Relaxed surfaces of Sr8Ti7O24 (P21/c)

Miller indices refer to the conventional cell with roughly a = 31.0 Å, b = 5.6 Å, c = 5.5 Å, beta = 93.7°. A slab's termination, or an adsorbate's site, needn't be the most stable one. Unless it was free, the lattice is the bulk crystal's, which may come from another functional.

A (11-1) slab (144 O, 48 Sr and 42 Ti atoms), relaxed in r2SCAN+U with the first 83 atoms held:
234
Lattice="7.8396 0 0 -2.4944 30.9876 0 0 0 27.1188" pbc="T T F"
O 5.379 27.15 11.485
O 1.398 27.371 11.467
Sr -0.506 25.313 11.605
Sr 3.416 25.314 11.607
O -0.084 13.911 11.708
O 1.448 23.257 11.804
O 5.329 23.492 11.783
O 3.184 14.949 11.947
Sr -0.492 21.409 11.914
Sr 3.423 21.409 11.909
O 4.233 13.943 12.102
O 1.439 19.6 12.08
O 3.823 10.02 12.189
O 5.882 11.862 12.18
Ti -0.035 11.958 12.211
Ti 3.888 11.959 12.215
O 2.015 12.113 12.15
Sr -0.513 17.423 12.205
O 5.349 19.353 12.153
Sr 3.455 17.427 12.252
O 0.147 10.04 12.431
O -0.093 6.136 12.517
O 1.98 7.97 12.466
Ti -0.021 8.089 12.516
Ti 3.897 8.089 12.514
O 5.902 8.208 12.486
O 4.054 6.154 12.742
O -0.008 15.007 12.67
O 3.827 2.251 12.841
O 5.899 4.089 12.769
Ti -0.009 4.204 12.816
Ti 3.912 4.205 12.817
O 1.98 4.315 12.813
O 1.974 0.205 13.083
Ti 0.014 0.317 13.109
Ti 3.934 0.317 13.109
O 5.894 0.428 13.135
O 0.126 2.268 13.058
O 5.247 29.353 13.161
O 3.393 27.305 13.406
Ti 1.461 27.416 13.401
Ti 5.382 27.416 13.403
O -0.526 27.532 13.45
O 1.546 29.37 13.378
O 5.38 16.614 13.548
O 1.319 25.466 13.476
O -0.529 23.413 13.733
Ti 1.476 23.532 13.704
Ti 5.393 23.532 13.702
O 5.465 25.485 13.701
O 5.226 21.581 13.787
O 3.392 23.651 13.752
Sr 1.918 14.194 13.966
Sr 5.885 14.198 14.013
Ti 1.485 19.662 14.004
Ti 5.408 19.663 14.007
O -0.509 19.759 14.038
O 1.55 21.601 14.029
O 3.934 12.021 14.139
O 0.024 12.268 14.065
O 1.14 17.678 14.116
O 3.358 19.508 14.068
Sr 1.95 10.212 14.309
Sr 5.865 10.212 14.304
O 2.188 16.672 14.271
O 0.043 8.129 14.435
O 3.924 8.364 14.415
O 5.457 17.71 14.511
Sr 1.957 6.307 14.611
Sr 5.879 6.308 14.613
O -0.007 4.471 14.733
O 3.975 4.25 14.751
Sr 1.973 2.418 14.914
Sr 5.891 2.418 14.913
O 0.056 0.367 15.071
O 3.905 0.583 15.054
Sr -0.506 29.519 15.211
Sr 3.415 29.519 15.212
O 1.473 27.466 15.392
O 5.331 27.688 15.374
Sr -0.49 25.63 15.514
Sr 3.427 25.63 15.512
O 3.85 14.227 15.615
O 4.309 13.448 7.833
O 0.391 13.442 7.903
O 5.561 22.817 7.918
O 1.255 22.939 7.902
Sr -0.477 24.806 7.966
O 1.486 19.136 8.197
O 5.382 19.167 8.206
Sr -0.455 21.089 8.237
Sr 3.474 21.145 8.19
O 2.082 11.598 8.252
O 6.01 11.604 8.267
O 0.117 9.656 8.36
Ti -0.04 11.596 8.366
Ti 3.869 11.615 8.374
O -0.286 14.62 8.42
Sr 3.971 17.034 8.418
Sr 0.03 17.075 8.407
O 4.021 9.66 8.508
O 3.671 14.592 8.47
O 3.998 5.785 8.641
O 2.045 7.728 8.631
O 5.966 7.733 8.602
Ti -0.041 7.821 8.693
Ti 3.882 7.78 8.697
O 0.067 5.796 8.823
O 2.027 3.849 8.892
O 5.95 3.854 8.936
O 0.055 1.899 8.954
Ti -0.036 3.942 8.996
Ti 3.875 3.976 8.981
O 3.98 1.91 9.12
O 3.445 30.936 9.195
O -0.474 30.963 9.247
Ti 3.891 0.076 9.299
Ti 7.802 0.109 9.285
O -0.478 26.988 9.305
O 1.458 29.004 9.283
O 5.415 25.186 9.472
O 5.414 29.002 9.456
O 2.024 16.422 9.599
O 1.436 25.185 9.646
O 3.422 27.098 9.594
Ti 1.443 27.222 9.634
Ti 5.305 27.179 9.644
O 6.022 16.374 9.725
Ti 1.512 23.26 9.687
Ti 5.355 23.272 9.679
O 3.424 23.089 9.826
Sr 5.717 13.857 9.882
O 1.445 21.244 9.945
O -0.512 23.251 9.919
Sr 1.81 13.906 9.954
Ti 1.566 19.369 10.048
O -0.498 19.24 10.146
O 3.439 19.312 10.144
Ti 5.47 19.357 10.052
O 5.415 21.238 10.099
O 0.043 11.771 10.209
O 3.954 11.909 10.174
Sr 1.955 9.887 10.3
Sr 5.851 9.883 10.313
O 3.976 7.802 10.529
O 0.024 8.016 10.518
O 1.382 17.35 10.529
O 5.237 17.337 10.484
Sr 1.933 6.003 10.62
Sr 5.876 5.996 10.601
O 0.058 3.928 10.832
O 3.926 4.135 10.814
Sr 1.964 2.134 10.898
Sr 5.86 2.141 10.913
O 3.976 0.052 11.14
O -0.003 0.251 11.124
Sr -0.541 29.274 11.235
Sr 3.405 29.268 11.229
O 5.469 23.595 15.739
O 1.315 23.804 15.719
O 0.158 14.273 15.753
Sr -0.472 21.686 15.855
Sr 3.422 21.682 15.891
O 5.327 19.84 16.025
O -0.097 10.369 16.146
O 1.926 12.217 16.085
Ti -0.107 12.275 16.149
Ti 3.805 12.254 16.141
O 5.867 12.409 16.085
O 1.423 19.699 16.061
Sr 3.556 17.704 16.234
O 3.986 10.36 16.311
Sr -0.345 17.75 16.316
O 5.882 8.36 16.403
O 1.958 8.509 16.423
O 3.858 6.485 16.471
Ti -0.007 8.387 16.481
Ti 3.911 8.394 16.468
O -0.645 15.228 16.499
O 3.358 15.182 16.613
O 1.972 4.5 16.707
O 5.89 4.616 16.735
O 0.067 6.503 16.662
O -0.039 2.608 16.788
Ti 0.008 4.492 16.789
Ti 3.934 4.483 16.786
O 5.894 0.639 17.007
O 1.973 0.717 17.042
O 3.979 2.619 16.96
Ti 0.006 0.577 17.083
Ti 3.939 0.581 17.088
O 1.405 29.703 17.088
O -0.526 27.701 17.24
O 5.369 29.721 17.231
O 3.385 27.844 17.331
Ti 1.466 27.653 17.441
Ti 5.31 27.668 17.429
Ti 1.498 23.794 17.522
O 3.35 23.844 17.543
Ti 5.386 23.753 17.54
O 5.352 25.759 17.53
O 1.712 17.011 17.749
O 1.326 21.935 17.722
O 1.359 25.747 17.696
Sr 5.341 14.529 17.801
Sr 1.407 14.592 17.814
O 5.66 16.975 17.799
Ti 1.498 19.977 17.855
Ti 5.412 19.99 17.861
O 5.267 21.932 17.88
Sr 1.903 10.518 18.01
Sr 5.851 10.496 18.005
O -0.018 12.442 18.012
O 3.884 12.482 18.009
O -0.638 19.981 17.971
O 3.286 20.012 17.995
O -0.605 23.95 17.981
Sr 2.004 6.557 18.323
Sr 5.854 6.578 18.326
O -0.02 8.71 18.344
O 4.966 18.146 18.316
O 3.943 8.517 18.359
O 1.057 18.142 18.392
Sr 5.921 2.63 18.64
Sr 1.947 2.662 18.631
O 0.033 4.641 18.675
O 3.915 4.813 18.658
Sr -0.523 29.803 18.908
O 3.964 0.776 18.978
O 0.002 0.918 18.964
Sr 3.369 29.701 18.978
Sr -0.563 26.158 19.206
O 5.539 28.025 19.243
O 1.262 28.101 19.233

A (11-1) slab (144 O, 48 Sr and 42 Ti atoms), relaxed in r2SCAN+U with the first 84 atoms held:
234
Lattice="7.8396 0 0 -2.4944 30.9876 0 0 0 27.1035" pbc="T T F"
Sr 1.958 2.102 11.449
Sr 5.879 2.102 11.45
O 3.962 0.05 11.607
O 7.811 0.267 11.59
Sr -0.519 29.202 11.748
Sr 3.4 29.202 11.747
O 5.379 27.15 11.928
O 1.398 27.371 11.91
Sr -0.506 25.313 12.047
Sr 3.416 25.314 12.05
O -0.084 13.911 12.15
O 1.448 23.257 12.246
O 5.329 23.492 12.225
O 3.184 14.949 12.39
Sr -0.492 21.409 12.356
Sr 3.423 21.409 12.352
O 4.233 13.943 12.544
O 1.439 19.6 12.522
O 3.823 10.02 12.632
O 5.882 11.862 12.623
O 2.015 12.113 12.593
Sr -0.513 17.423 12.648
O 5.349 19.353 12.596
Ti -0.035 11.958 12.654
Ti 3.888 11.959 12.657
Sr 3.455 17.427 12.695
O 1.98 7.97 12.909
O 5.902 8.208 12.928
O 0.147 10.04 12.874
O -0.093 6.136 12.96
Ti -0.021 8.089 12.959
Ti 3.897 8.089 12.956
O -0.008 15.007 13.113
O 5.899 4.089 13.211
O 4.054 6.154 13.185
O 3.827 2.251 13.283
Ti -0.009 4.204 13.258
Ti 3.912 4.205 13.26
O 1.98 4.315 13.255
O 1.974 0.205 13.526
O 0.126 2.268 13.5
Ti 0.014 0.317 13.552
Ti 3.934 0.317 13.552
O 5.894 0.428 13.578
O 5.247 29.353 13.603
O 3.393 27.305 13.848
Ti 1.461 27.416 13.844
Ti 5.382 27.416 13.845
O 1.546 29.37 13.82
O 1.319 25.466 13.918
O -0.526 27.532 13.892
O 5.38 16.614 13.991
Ti 1.476 23.532 14.147
Ti 5.393 23.532 14.145
O 5.465 25.485 14.144
O 5.226 21.581 14.229
O -0.529 23.413 14.175
O 3.392 23.651 14.195
Sr 1.918 14.194 14.409
Ti 1.485 19.662 14.446
Ti 5.408 19.663 14.449
O 0.024 12.268 14.508
Sr 5.885 14.198 14.456
O 3.358 19.508 14.511
O -0.509 19.759 14.481
O 1.55 21.601 14.471
O 3.934 12.021 14.581
O 1.14 17.678 14.559
Sr 5.865 10.212 14.747
O 2.188 16.672 14.713
Sr 1.95 10.212 14.752
O 0.043 8.129 14.878
O 3.924 8.364 14.857
O 5.457 17.71 14.953
Sr 1.957 6.307 15.054
Sr 5.879 6.308 15.056
O 3.975 4.25 15.194
O -0.007 4.471 15.176
Sr 1.973 2.418 15.357
Sr 5.891 2.418 15.356
O 0.056 0.367 15.514
O 3.905 0.583 15.496
Sr -0.506 29.519 15.654
Sr 3.415 29.519 15.655
O 5.369 30.45 7.742
O 1.457 26.713 7.993
O 5.347 26.955 8.01
Sr -0.684 28.864 8.071
Sr 3.566 28.861 8.067
O 0.397 13.448 8.345
O 4.321 13.45 8.269
O 5.383 22.921 8.32
O 1.426 23.09 8.308
Sr -0.494 25.01 8.339
Sr 3.392 25.021 8.341
O 1.45 19.167 8.641
O 2.083 11.61 8.69
O 6.011 11.609 8.705
O 5.389 19.172 8.651
Sr -0.469 21.106 8.654
Sr 3.462 21.09 8.655
O 0.121 9.663 8.799
Ti -0.039 11.586 8.807
Ti 3.869 11.61 8.817
O -0.291 14.631 8.841
Sr 3.994 16.993 8.844
Sr 0.036 17.056 8.827
O 4.021 9.67 8.949
O 3.674 14.589 8.908
O 5.963 7.746 9.041
O 3.998 5.799 9.095
O 2.046 7.738 9.072
Ti -0.047 7.809 9.138
Ti 3.878 7.78 9.144
O 0.065 5.814 9.264
Ti 0.017 0.158 9.411
O 0.046 1.975 9.363
O 2.034 3.868 9.362
O 5.937 3.871 9.418
O 1.431 29.031 9.447
Ti -0.053 3.936 9.459
Ti 3.863 3.99 9.454
O 3.966 1.926 9.602
O -0.455 30.881 9.606
O 3.344 30.858 9.572
Ti 3.942 0.128 9.779
Ti 1.444 27.13 9.817
O -0.503 27.031 9.932
Ti 5.364 27.118 9.933
O 5.382 28.97 9.926
O 2.032 16.435 10.023
O 5.336 25.105 10.027
O 3.389 27.084 9.968
O 6.028 16.38 10.158
O 3.41 23.139 10.238
Ti 1.463 23.221 10.193
Ti 5.381 23.218 10.187
O 1.48 25.134 10.193
Sr 5.73 13.836 10.324
O -0.514 23.212 10.267
Sr 1.817 13.888 10.397
O 1.423 21.255 10.356
Ti 5.474 19.334 10.509
Ti 1.555 19.352 10.506
O 5.409 21.243 10.519
O 0.044 11.775 10.649
O 3.954 11.917 10.614
O -0.506 19.258 10.592
O 3.428 19.328 10.576
Sr 1.953 9.881 10.744
Sr 5.85 9.878 10.759
O 5.238 17.338 10.916
O 3.976 7.811 10.973
O 0.021 8.021 10.96
O 1.378 17.354 10.951
Sr 1.923 6.003 11.069
Sr 5.875 5.998 11.054
O 0.062 3.942 11.294
O 3.919 4.149 11.282
O 1.454 27.472 15.822
O 5.311 27.679 15.81
Sr -0.502 25.623 16.049
Sr 3.45 25.618 16.035
O 5.352 23.6 16.144
O 1.397 23.81 16.13
O 0.135 14.282 16.187
O 3.995 14.266 16.152
Sr -0.478 21.743 16.344
Sr 3.42 21.74 16.359
O 1.945 12.292 16.528
O 5.879 12.363 16.512
O 1.419 19.704 16.49
O 5.329 19.846 16.454
O -0.037 10.378 16.585
Ti -0.101 12.287 16.595
Ti 3.817 12.269 16.598
O 3.95 10.366 16.747
Sr 3.556 17.733 16.706
O 5.886 8.409 16.837
Sr -0.357 17.785 16.779
O 3.893 6.486 16.911
Ti -0.009 8.403 16.917
Ti 3.91 8.4 16.91
O 1.963 8.482 16.865
O -0.655 15.241 16.945
O 1.984 4.537 17.135
O 0.037 6.516 17.076
O 3.341 15.186 17.08
O -0.009 2.651 17.177
Ti 0.009 4.503 17.17
O 5.876 4.59 17.172
Ti 3.926 0.506 17.324
Ti 3.929 4.491 17.286
O 5.828 0.74 17.498
O 2.029 0.763 17.532
O 1.406 29.695 17.501
Ti 1.509 27.63 17.65
Ti 5.426 27.685 17.644
Ti 0.011 0.475 17.692
O 3.941 2.589 17.656
O -0.564 27.75 17.686
O 3.339 27.753 17.742
O 5.327 29.646 17.74
O 5.308 25.807 17.84
Ti 1.495 23.841 17.96
Ti 5.42 23.812 17.965
O 3.326 23.882 18.031
O 1.375 25.822 18.008
O -0.59 23.875 18.062
O 1.699 17.032 18.196
O 1.351 21.951 18.155
Sr 1.379 14.628 18.259
Sr 5.337 14.565 18.277
O 5.664 16.99 18.262
Ti 1.503 20.011 18.287
Ti 5.412 20.035 18.296
O 5.252 21.958 18.304
Sr 1.911 10.531 18.448
Sr 5.842 10.515 18.449
O -0.638 20.012 18.398
O 3.29 20.01 18.413
O -0.017 12.448 18.452
O 3.923 12.454 18.463
Sr 1.981 6.599 18.763
Sr 5.867 6.611 18.764
O 3.946 8.531 18.796
O -0.011 8.7 18.783
O 1.051 18.171 18.834
O 4.975 18.173 18.758
Sr 1.807 2.76 19.037
Sr 6.057 2.757 19.032
O 0.026 4.665 19.094
O 3.915 4.908 19.11
O 0.004 1.171 19.361

A (011) slab (144 O, 48 Sr and 42 Ti atoms), relaxed in r2SCAN+U with the first 81 atoms held:
234
Lattice="7.8396 0 0 1.4116 30.9188 0 0 0 26.605" pbc="T T F"
O 7.09 14.662 11.048
O 8.139 13.644 11.074
Sr 3.393 17.083 11.616
Sr 7.361 17.081 11.663
O 3.898 14.628 11.772
O 1.416 19.005 11.808
O 5.345 19.259 11.766
Sr 3.414 21.075 11.831
Sr 7.329 21.075 11.826
O 5.354 22.921 11.955
O 1.396 23.157 11.964
Sr 3.4 24.986 12.017
Sr 7.322 24.986 12.02
O 1.446 26.823 12.131
O 5.304 27.045 12.141
Sr 3.387 28.882 12.212
Sr 7.306 28.882 12.211
O 7.811 0.019 12.314
O 5.373 30.72 12.304
Sr 1.958 1.857 12.406
Sr 5.879 1.857 12.407
O 7.881 3.694 12.477
O 3.899 3.916 12.487
Sr 1.946 5.753 12.6
Sr 5.863 5.753 12.598
O 3.949 7.582 12.654
O 7.83 7.818 12.663
Sr 1.931 9.665 12.787
Sr 5.856 9.664 12.792
O 3.93 11.735 12.81
O 1.447 16.111 12.846
O 7.84 11.48 12.851
Sr 1.952 13.656 13.002
Sr 5.824 13.658 12.955
O 5.046 17.095 13.544
O 6.094 16.078 13.57
O 7.264 18.917 13.728
Ti 1.474 19.077 13.686
Ti 5.391 19.077 13.683
O 3.397 19.169 13.73
O 1.292 21.008 13.71
O 1.523 17.077 13.939
O 3.377 22.832 13.888
Ti 1.46 22.954 13.873
Ti 5.382 22.954 13.875
O 7.298 23.066 13.938
O 5.225 24.902 13.893
O 5.456 20.997 13.953
O 1.532 24.891 14.118
O 7.299 26.735 14.056
Ti 1.449 26.845 14.067
Ti 5.367 26.846 14.065
O 3.38 26.954 14.128
O 9.153 28.797 14.071
O 3.827 1.773 14.245
O 3.385 30.632 14.227
O 5.452 28.787 14.289
Ti 1.425 30.739 14.267
Ti 5.345 30.739 14.267
O 7.305 30.846 14.307
O 5.899 3.606 14.406
O 7.747 5.668 14.415
O 0.126 1.763 14.462
Ti 3.912 3.714 14.469
Ti 7.83 3.714 14.467
O 1.98 3.825 14.478
O 4.054 5.658 14.641
O 1.98 7.493 14.596
O 5.902 7.727 14.646
O 3.823 9.562 14.581
O 7.756 13.483 14.594
Ti 3.897 7.605 14.658
Ti 7.819 7.605 14.661
O 7.987 9.551 14.823
O 5.882 11.391 14.804
Ti 7.805 11.482 14.847
O 2.015 11.643 14.806
Ti 3.888 11.482 14.85
O 4.233 13.465 14.989
O 3.184 14.482 14.963
Sr 7.327 16.904 15.531
O 7.78 14.877 7.795
Sr 7.268 17.073 7.943
Sr 3.321 17.651 7.877
O 5.261 19.252 7.867
O 1.501 19.499 7.869
O 1.43 23.087 8.031
O 5.331 23.275 8.029
Sr 3.358 21.342 8.135
Sr 7.351 21.273 8.116
O 5.356 26.985 8.202
O 1.407 27.152 8.207
Sr 3.414 25.207 8.309
Sr 7.267 25.218 8.311
O 3.911 0.125 8.388
O 1.435 30.881 8.382
Sr 3.345 29.136 8.492
Sr 7.322 29.113 8.486
O 3.939 3.866 8.563
O 7.833 4.031 8.572
Sr 1.987 2.096 8.668
Sr 5.84 2.12 8.673
O 5.134 16.243 8.655
Sr 5.884 5.989 8.848
O 7.847 7.782 8.755
O 3.923 7.927 8.755
Sr 1.916 6.015 8.853
O 3.919 11.68 8.942
Sr 1.956 9.89 9.033
Sr 5.829 9.893 9.026
O 7.84 11.707 8.961
Sr 1.664 13.797 9.003
Sr 5.998 13.771 9.034
O 2.319 16.241 9.511
O 1.241 17.239 9.597
Ti 5.357 19.269 9.739
O 5.416 17.16 9.792
O 3.365 19.133 9.834
Ti 1.419 19.287 9.768
O 7.318 19.251 9.781
O 5.297 21.162 9.797
Ti 1.424 23.176 9.937
Ti 5.357 23.16 9.929
O 1.476 21.162 10.027
O 7.304 23.048 9.956
O 3.383 23.161 9.985
O 1.365 25.061 9.974
O 3.382 26.942 10.132
Ti 1.426 27.067 10.109
Ti 5.338 27.076 10.112
O 5.401 25.048 10.153
O 7.299 27.057 10.17
O 5.279 28.953 10.152
Ti 3.928 0.05 10.299
Ti 7.837 0.058 10.297
O 7.773 1.935 10.328
O 1.48 28.944 10.326
O 7.299 30.832 10.31
O 1.964 0.041 10.353
O 3.994 1.924 10.503
O 1.964 3.8 10.494
Ti 7.84 3.941 10.485
Ti 3.906 3.961 10.488
O 5.882 3.957 10.53
O 3.829 5.837 10.508
O 3.806 13.746 10.6
O 7.93 5.826 10.69
O 5.878 7.678 10.686
Ti 3.912 7.847 10.674
Ti 7.816 7.827 10.68
O 1.96 7.884 10.705
O 7.714 9.721 10.744
Ti 3.882 11.75 10.846
O 4.031 9.743 10.862
O 1.946 11.597 10.892
Ti 7.801 11.649 10.864
O 5.903 11.848 10.882
Sr 3.472 16.947 15.639
O 1.409 19.009 15.632
O 7.813 14.407 15.736
O 5.322 18.79 15.661
Sr 3.414 20.909 15.848
Sr 7.365 20.905 15.853
O 1.435 22.753 15.857
O 5.314 22.978 15.866
Sr 7.361 24.811 16.043
O 5.372 26.647 16.047
Sr 3.416 24.814 16.054
O 1.39 26.846 16.057
Sr 3.414 28.692 16.246
Sr 7.306 28.697 16.243
O 1.462 30.537 16.232
O 5.315 30.736 16.242
Sr 1.946 1.664 16.429
Sr 5.877 1.657 16.442
O 3.966 3.501 16.417
O 7.833 3.706 16.426
Sr 1.97 5.554 16.632
Sr 5.841 5.553 16.619
O 7.868 7.359 16.594
O 3.924 7.587 16.607
O 3.919 11.179 16.734
O 7.859 11.57 16.744
Sr 1.947 9.461 16.794
Sr 5.852 9.461 16.803
O 5.48 15.989 16.938
Sr 1.922 13.431 17.035
Sr 5.872 13.463 17.127
O 1.477 16.74 17.333
O 7.234 18.75 17.515
O 3.354 18.888 17.525
Ti 5.413 18.962 17.479
Ti 1.492 18.93 17.551
O 5.344 20.809 17.588
Ti 1.501 22.789 17.697
Ti 5.419 22.846 17.696
O 5.026 16.935 17.847
O 1.358 20.773 17.761
O 3.344 22.719 17.793
O 7.268 22.757 17.758
O 1.412 24.684 17.811
O 3.355 26.638 17.936
Ti 1.494 26.704 17.891
Ti 5.425 26.68 17.891
O 5.308 24.688 17.98
O 7.282 26.63 17.986
O 5.348 28.575 18.008
O 7.344 30.516 18.119
Ti 9.211 30.546 18.075
Ti 5.28 30.601 18.09
O 7.872 1.549 18.189
O 1.434 28.577 18.158
O 3.416 30.53 18.172
O 2.01 3.466 18.309
Ti 3.867 3.539 18.275
Ti 7.783 3.536 18.27
O 3.982 1.528 18.354
O 5.94 3.494 18.353
O 3.949 5.397 18.388
Ti 7.789 7.355 18.441
O 7.907 5.42 18.537
O 5.941 7.336 18.507
O 1.991 7.379 18.521
Ti 3.861 7.487 18.478
O 7.842 9.314 18.514
O 3.888 13.147 18.515
O 1.968 11.242 18.617
O 5.908 11.292 18.621
Ti 3.87 11.399 18.594
O 1.427 17.257 18.608
O 3.979 9.255 18.741
Ti 7.801 11.209 18.683
O 7.875 13.275 18.878
O 7.876 12.592 20.065

A (11-1) slab (144 O, 48 Sr and 42 Ti atoms), relaxed in r2SCAN+U with the first 84 atoms held:
234
Lattice="7.8396 0 0 -2.4944 30.9876 0 0 0 26.9589" pbc="T T F"
Sr 1.957 6.307 11.305
Sr 5.879 6.308 11.307
O 3.975 4.25 11.445
O -0.007 4.471 11.427
Sr 1.973 2.418 11.608
Sr 5.891 2.418 11.607
O 3.905 0.583 11.748
O 0.056 0.367 11.765
Sr -0.506 29.519 11.905
Sr 3.415 29.519 11.906
O 1.473 27.466 12.086
O 5.331 27.688 12.068
Sr -0.49 25.63 12.208
Sr 3.427 25.63 12.206
O 3.85 14.227 12.308
O 5.382 23.573 12.405
O 1.423 23.808 12.384
O -0.722 15.265 12.548
Sr -0.483 21.726 12.51
Sr 3.442 21.726 12.515
O 0.327 14.259 12.703
O 5.372 19.917 12.681
O -0.083 10.337 12.79
O 1.976 12.179 12.781
Ti -0.018 12.275 12.815
Ti 3.899 12.275 12.812
O 5.949 12.429 12.751
Sr 3.421 17.739 12.806
O 1.443 19.67 12.754
Sr -0.451 17.743 12.853
O 4.081 10.356 13.032
O 3.841 6.453 13.118
O 5.914 8.286 13.067
Ti -0.009 8.405 13.115
Ti 3.913 8.406 13.117
O 1.996 8.525 13.087
O 0.148 6.471 13.343
O 3.926 15.324 13.271
O -0.079 2.567 13.442
O 1.993 4.406 13.369
Ti 0.006 4.521 13.418
Ti 3.924 4.521 13.417
O 5.913 4.632 13.413
O 5.907 0.522 13.684
Ti 0.028 0.633 13.71
Ti 3.947 0.633 13.71
O 1.988 0.745 13.736
O 4.059 2.585 13.658
O 1.341 29.669 13.762
O -0.513 27.622 14.007
Ti 1.476 27.733 14.003
Ti 5.394 27.733 14.002
O -2.36 29.687 13.979
O 1.474 16.93 14.149
O 5.253 25.783 14.077
O 3.407 27.848 14.051
O 3.404 23.73 14.333
Ti 1.487 23.849 14.303
Ti 5.41 23.849 14.305
O 1.559 25.801 14.302
O 1.32 21.898 14.388
O -0.514 23.968 14.353
Sr 1.979 14.515 14.614
Sr 5.852 14.511 14.567
Ti 1.502 19.979 14.608
Ti 5.418 19.979 14.605
O 3.425 20.075 14.639
O 5.483 21.917 14.63
O 0.028 12.337 14.74
O 3.957 12.584 14.666
O 5.074 17.995 14.717
O -0.548 19.825 14.669
Sr 1.959 10.528 14.905
Sr 5.884 10.529 14.91
O 6.122 16.989 14.872
O 3.977 8.446 15.036
O 0.018 8.681 15.016
O 1.551 18.027 15.112
Sr 1.973 6.624 15.214
Sr 5.891 6.624 15.212
O 3.927 4.788 15.334
O 0.069 4.567 15.352
Sr 1.985 2.735 15.514
Sr 5.906 2.735 15.515
O 0.01 0.16 7.832
O 3.962 0.052 7.853
Sr 1.97 1.854 7.987
Sr 5.918 1.852 7.981
O 5.388 27.18 8.176
O 1.432 27.336 8.161
Sr -0.494 29.137 8.198
Sr 3.378 29.141 8.201
O 0.301 13.855 8.498
O 1.463 23.278 8.492
O 5.361 23.477 8.466
Sr -0.555 25.299 8.507
Sr 3.436 25.297 8.504
O 4.168 13.863 8.617
O 3.334 15.041 8.693
O 2.057 11.949 8.818
O 5.965 11.996 8.841
O 5.362 19.319 8.834
O 1.453 19.685 8.77
Sr -0.495 21.409 8.796
Sr 3.332 21.42 8.794
O 4.012 9.989 8.918
Ti -0.067 11.996 8.972
Ti 3.853 11.972 8.956
Sr 3.273 17.415 8.993
O 2.028 8.014 9.145
O 0.062 10.001 9.122
O -0.235 15.043 9.137
Sr -0.705 17.414 9.104
O 0.048 6.048 9.197
O 5.954 8.008 9.18
O 1.994 4.036 9.31
O 5.909 4.02 9.272
Ti -0.028 8.157 9.289
Ti 3.885 8.199 9.274
O 3.936 2.234 9.398
O 3.97 6.064 9.412
O 0.043 2.242 9.527
Ti 0.016 4.333 9.609
Ti 3.945 4.298 9.628
O 1.984 0.239 9.798
Ti 0.021 0.258 9.813
Ti 3.945 0.275 9.813
O 5.904 0.308 9.845
O 5.319 29.338 9.872
O 1.496 29.357 10.034
O 3.406 27.339 10.085
Ti 1.447 27.374 10.087
Ti 5.372 27.385 10.092
O -0.512 27.468 10.122
O 5.164 16.615 10.197
O 1.366 25.457 10.17
O 5.445 25.472 10.349
O 5.238 21.564 10.449
O -0.515 23.42 10.404
Ti 1.452 23.514 10.395
Ti 5.363 23.497 10.383
O 3.408 23.621 10.418
Sr 1.829 14.205 10.522
Sr 5.774 14.164 10.648
O 1.116 17.658 10.695
O 3.379 19.467 10.729
Ti 5.323 19.636 10.69
Ti 1.419 19.655 10.672
O -0.499 19.761 10.704
O 1.568 21.597 10.698
O 3.947 12.053 10.786
O 0.026 12.254 10.75
Sr 1.933 10.235 10.974
Sr 5.861 10.232 10.958
O 2.15 16.663 10.958
O 0.06 8.086 11.093
O 3.939 8.334 11.076
O 5.567 17.675 11.123
O 3.974 0.652 15.625
O -0.018 0.859 15.61
Sr -0.483 29.81 15.95
Sr 3.455 29.812 15.941
O 5.387 27.782 15.968
O 1.414 27.977 15.953
Sr -0.457 25.943 16.24
O -0.179 14.608 16.256
O 1.456 23.913 16.278
O 5.341 24.115 16.265
Sr 3.436 25.946 16.255
O 3.239 15.61 16.452
Sr 3.468 22.046 16.536
Sr -0.465 22.054 16.549
O 5.367 20.008 16.62
O 1.45 20.195 16.568
O 3.813 10.703 16.706
O 5.903 12.534 16.746
O 2.021 12.857 16.665
O 4.295 14.615 16.664
Ti 0.087 12.595 16.808
Ti 3.965 12.564 16.842
Sr -0.368 18.078 16.827
O -0.058 6.825 17.039
O 1.992 8.681 17.015
O 5.914 8.91 16.969
O 0.183 10.746 16.96
Sr 3.563 18.027 16.977
Ti 0.028 8.65 17.133
Ti 3.959 8.648 17.111
O 5.906 4.831 17.235
O 1.982 4.932 17.248
O 4.038 6.833 17.178
O 0.227 15.667 17.19
O 3.896 2.777 17.353
Ti 0.106 0.913 17.482
O 1.944 0.868 17.482
Ti 4.031 0.884 17.482
O 5.863 0.89 17.538
O 0.024 2.78 17.528
Ti 0.021 4.684 17.536
Ti 3.948 4.689 17.528
O 5.335 29.945 17.672
Ti 1.52 28.033 17.809
Ti 5.447 27.999 17.813
O 1.411 29.962 17.819
O -0.553 28.022 17.895
O 3.365 28.028 17.852
O 1.42 26.098 17.986
Ti 1.528 24.124 18.115
Ti 5.442 24.169 18.109
O 5.319 26.108 18.142
O -0.558 24.176 18.168
O 3.365 24.154 18.196
Sr 6.096 14.813 18.291
O 5.638 17.23 18.282
O 5.343 22.234 18.291
Sr 2.095 14.8 18.423
Ti 1.547 20.308 18.438
Ti 5.472 20.291 18.423
O 1.382 22.251 18.431
O -0.556 20.244 18.509
O 3.343 20.309 18.541
Sr 5.907 10.736 18.648
O 0.072 13.024 18.605
Sr 2.054 10.7 18.659
O 3.91 12.619 18.684
O 2.065 17.208 18.768
O 1.272 18.411 18.763
O 3.975 9.042 18.942
O 5.11 18.429 18.913
Sr 1.992 6.732 18.97
Sr 5.909 6.729 18.982
O 0.011 8.9 18.972
O 3.948 5.233 19.213
O 0.027 5.301 19.199
